Relaxed structures: Fm-3m K2O(111) on I41/a SrWO4(001)

5 cells of K2O(111) on 3 of SrWO4(001), with [1-21] along [110]; the film is strained by +2.5% and −1.4% in the plane and −0.4% along its normal. The learned potential PET-MAD placed the film on the substrate, for up to three pairs of terminations. DFT then relaxed up to 6 Å on each side of the interface, with the rest of the substrate held and the rest of the film rigid, and the same atoms of each slab alone.

The interface (50 K, 109 O, 21 Sr and 21 W atoms), relaxed in r2SCAN+rVV10:
201
Lattice="5.4062 5.4062 0 -10.8124 5.4062 0 0 0 51.84" pbc="T T F"
O -0.857 1.18 6.529
O -4.556 4.234 6.527
O 0.85 4.234 6.527
O -6.263 6.586 6.529
O -0.857 6.586 6.529
O -4.556 9.64 6.527
W -0.005 0.002 7.528
Sr -2.709 2.704 7.479
Sr 2.697 2.704 7.479
W -5.411 5.408 7.528
W -0.005 5.408 7.528
Sr -2.709 8.11 7.479
O -6.702 4.533 8.445
O -1.295 4.533 8.445
O 4.111 4.533 8.445
O -9.524 6.281 8.447
O -4.118 6.281 8.447
O 1.288 6.281 8.447
O -1.272 1.89 9.434
O -4.139 3.517 9.435
O 1.267 3.517 9.435
O -6.678 7.296 9.434
O -1.272 7.296 9.434
O -4.139 8.923 9.435
W -0.002 2.703 10.396
Sr -8.112 5.406 10.408
Sr -2.705 5.406 10.408
Sr 2.701 5.406 10.408
W -5.409 8.109 10.396
W -0.002 8.109 10.396
O 0.777 1.449 11.395
O -6.186 3.958 11.396
O -0.78 3.958 11.396
O -4.629 6.856 11.395
O 0.777 6.855 11.395
O -6.186 9.364 11.396
O -1.926 1.431 12.395
O -3.48 3.975 12.395
O 1.926 3.975 12.395
O -7.332 6.837 12.395
O -1.926 6.837 12.395
O -3.48 9.382 12.395
Sr 0 0 13.384
W -2.703 2.703 13.384
W 2.703 2.703 13.384
Sr -5.406 5.406 13.384
Sr 0 5.406 13.384
W -2.703 8.109 13.384
O 1.431 1.926 14.372
O -6.837 3.48 14.372
O -1.431 3.48 14.372
O -3.975 7.332 14.372
O 1.431 7.332 14.372
O -6.837 8.886 14.372
O -1.431 0.777 15.356
O -3.975 4.629 15.356
O 1.431 4.629 15.356
O -6.837 6.183 15.356
O -1.431 6.183 15.356
O -3.975 10.035 15.356
Sr -5.406 2.703 16.344
Sr 0 2.703 16.344
W -8.109 5.406 16.344
W -2.703 5.406 16.344
W 2.703 5.406 16.344
Sr -5.406 8.109 16.344
O -7.332 4.134 17.333
O -1.926 4.134 17.333
O 3.48 4.134 17.333
O -8.887 6.678 17.333
O -3.48 6.678 17.333
O 1.926 6.678 17.333
O -0.777 1.272 18.316
O -4.629 4.134 18.316
O 0.777 4.134 18.316
O -6.183 6.678 18.316
O -0.777 6.678 18.316
O -4.629 9.54 18.316
W 0 0 19.305
Sr -2.703 2.703 19.305
Sr 2.703 2.703 19.305
W -5.406 5.406 19.305
W 0 5.406 19.305
Sr -2.703 8.109 19.305
O -6.679 4.629 20.293
O -1.272 4.629 20.293
O 4.134 4.629 20.293
O -9.54 6.183 20.293
O -4.134 6.183 20.293
O 1.272 6.183 20.293
O -1.251 1.92 21.306
O -4.154 3.484 21.302
O 1.254 3.48 21.305
O -6.66 7.331 21.31
O -1.244 7.331 21.305
O -4.154 8.892 21.31
W -5.401 2.705 22.31
W 0.002 2.7 22.307
Sr -8.113 5.406 22.275
Sr -2.693 5.415 22.265
Sr 2.702 5.397 22.268
W -5.406 8.111 22.311
O 0.815 1.434 23.286
O -6.232 3.97 23.277
O -0.821 3.963 23.276
O 0.826 6.846 23.284
O -4.572 6.852 23.28
O -6.216 9.381 23.285
O -1.862 1.389 24.238
O -3.578 3.997 24.197
O 1.823 3.969 24.241
O -7.211 6.827 24.233
O -1.82 6.823 24.244
O -3.555 9.418 24.281
W -2.722 2.706 25.127
Sr -0.005 0.034 25.244
Sr -5.392 5.397 25.199
Sr 0.02 5.396 25.249
W -8.085 8.109 25.16
W -2.685 8.109 25.172
O -1.521 3.538 26.119
O 1.594 1.842 26.206
O -6.904 3.523 26.198
O -3.861 7.253 26.177
O 1.502 7.319 26.172
O -6.925 8.99 26.161
K -0.06 7.855 28.606
K -1.15 3.301 28.749
K 3.211 4.325 28.728
K -8.602 5.541 28.71
K -4.318 6.721 28.835
O 0.641 5.121 29.605
O -0.421 0.762 29.654
O -3.681 4.105 29.724
O -6.903 7.287 29.779
O -2.565 8.437 29.829
K -2.995 1.517 30.494
K -1.81 5.897 30.549
K 1.371 2.593 30.561
K -5.084 9.148 30.626
K -6.16 4.808 30.654
K -0.474 0.802 32.404
K -3.661 4.034 32.411
K 0.638 5.112 32.396
K -6.938 7.291 32.447
K -2.596 8.36 32.462
O -2.971 1.5 33.303
O 1.338 2.601 33.317
O -1.863 5.826 33.335
O -6.199 4.764 33.376
O -5.142 9.101 33.357
K -1.168 3.314 34.232
K 3.157 4.396 34.232
K -8.737 5.477 34.232
K -4.412 6.558 34.232
K -0.087 7.639 34.232
K -2.976 1.506 36.055
K 1.349 2.587 36.055
K -6.22 4.749 36.055
K -1.895 5.831 36.055
K -5.138 9.074 36.055
O -1.171 3.312 36.968
O 3.154 4.394 36.968
O -8.74 5.475 36.968
O -4.415 6.556 36.968
O -0.09 7.637 36.968
K -0.447 0.792 37.874
K -3.691 4.035 37.874
K 0.634 5.116 37.874
K -6.934 7.279 37.874
K -2.61 8.36 37.874
K -1.174 3.308 39.697
K 3.151 4.389 39.697
K -8.743 5.47 39.697
K -4.418 6.551 39.697
K -0.093 7.633 39.697
O -0.454 0.782 40.587
O -3.698 4.026 40.587
O 0.627 5.107 40.587
O -6.942 7.269 40.587
O -2.617 8.351 40.587
K -2.988 1.501 41.491
K 1.337 2.582 41.491
K -6.231 4.745 41.491
K -1.906 5.826 41.491
K -5.15 9.07 41.491
K -0.494 0.752 43.309
K -3.738 3.996 43.309
K 0.588 5.077 43.309
K -6.981 7.24 43.309
K -2.656 8.321 43.309
O 1.308 2.561 44.209
O -6.26 4.724 44.209
O -1.936 5.805 44.209
O 2.389 6.886 44.209
O -5.179 9.049 44.209
K -1.229 3.265 45.251
K 3.096 4.346 45.251
K -8.798 5.427 45.251
K -4.473 6.508 45.251
K -0.148 7.59 45.251

The strained slab of Fm-3m K2O(111) alone (50 K and 25 O atoms), relaxed in r2SCAN+rVV10:
75
Lattice="5.4062 5.4062 0 -10.8124 5.4062 0 0 0 30.24" pbc="T T F"
K -1.107 3.366 6.878
K 3.218 4.447 6.878
K -8.676 5.528 6.878
K -4.351 6.61 6.878
K -0.026 7.691 6.878
O -0.408 0.824 7.862
O -3.651 4.067 7.862
O 0.673 5.149 7.862
O -6.895 7.311 7.862
O -2.57 8.393 7.862
K -2.926 1.55 8.759
K 1.399 2.631 8.759
K -6.17 4.794 8.759
K -1.845 5.875 8.759
K -5.088 9.119 8.759
K -0.436 0.798 10.58
K -3.68 4.042 10.58
K 0.645 5.123 10.58
K -6.924 7.286 10.58
K -2.599 8.367 10.58
O -2.96 1.519 11.482
O 1.365 2.6 11.482
O -6.204 4.763 11.482
O -1.879 5.844 11.482
O -5.123 9.088 11.482
K -1.162 3.319 12.388
K 3.163 4.4 12.388
K -8.731 5.481 12.388
K -4.406 6.563 12.388
K -0.081 7.644 12.388
K -2.97 1.51 14.211
K 1.355 2.591 14.211
K -6.214 4.754 14.211
K -1.889 5.835 14.211
K -5.133 9.079 14.211
O -1.166 3.317 15.124
O 3.159 4.398 15.124
O -8.734 5.479 15.124
O -4.409 6.561 15.124
O -0.084 7.642 15.124
K -0.441 0.796 16.03
K -3.685 4.04 16.03
K 0.64 5.121 16.03
K -6.929 7.283 16.03
K -2.604 8.365 16.03
K -1.168 3.312 17.853
K 3.157 4.393 17.853
K -8.737 5.475 17.853
K -4.412 6.556 17.853
K -0.087 7.637 17.853
O -0.449 0.786 18.743
O -3.692 4.03 18.743
O 0.633 5.111 18.743
O -6.936 7.274 18.743
O -2.611 8.355 18.743
K -2.982 1.505 19.647
K 1.343 2.587 19.647
K -6.226 4.749 19.647
K -1.901 5.83 19.647
K -5.144 9.074 19.647
K -0.488 0.756 21.465
K -3.732 4 21.465
K 0.593 5.081 21.465
K -6.976 7.244 21.465
K -2.651 8.325 21.465
O 1.314 2.565 22.364
O -6.255 4.728 22.364
O -1.93 5.809 22.364
O 2.395 6.89 22.364
O -5.173 9.053 22.364
K -1.224 3.269 23.406
K 3.101 4.35 23.406
K -8.792 5.432 23.406
K -4.467 6.513 23.406
K -0.142 7.594 23.406
